Relaxed structures: Fm-3m BaF2(110) on P213 FeSi(110)

1 cell of BaF2(110) on 1 of FeSi(110), with [1-10] along [001]; the film is strained by +1.1% and +1.1% in the plane and −0.8% along its normal. The learned potential PET-MAD placed the film on the substrate, for up to three pairs of terminations. DFT then relaxed up to 6 Å on each side of the interface, with the rest of the substrate held and the rest of the film rigid, and the same atoms of each slab alone.

The strained slab of Fm-3m BaF2(110) alone (9 Ba and 18 F atoms), relaxed in r2SCAN+rVV10:
27
Lattice="4.3987 0 0 0 6.2207 0 0 0 30.24" pbc="T T F"
F 0.318 1.155 6.528
F 0.321 4.526 6.519
Ba 2.516 5.951 6.606
F 2.519 1.288 8.64
Ba 0.315 2.842 8.552
F 2.516 4.396 8.64
F 0.319 1.278 10.786
F 0.319 4.401 10.786
Ba 2.519 5.952 10.818
F 2.52 1.299 12.963
Ba 0.32 2.842 12.963
F 2.518 4.384 12.963
F 0.318 1.274 15.121
F 0.321 4.409 15.121
Ba 2.519 5.952 15.121
F 2.52 1.299 17.279
Ba 0.32 2.842 17.279
F 2.518 4.384 17.279
Ba 2.517 5.952 19.424
F 0.319 1.28 19.457
F 0.32 4.402 19.457
F 2.52 1.287 21.601
F 2.517 4.397 21.602
Ba 0.317 2.842 21.685
Ba 2.517 5.951 23.635
F 0.32 1.154 23.711
F 0.322 4.526 23.721
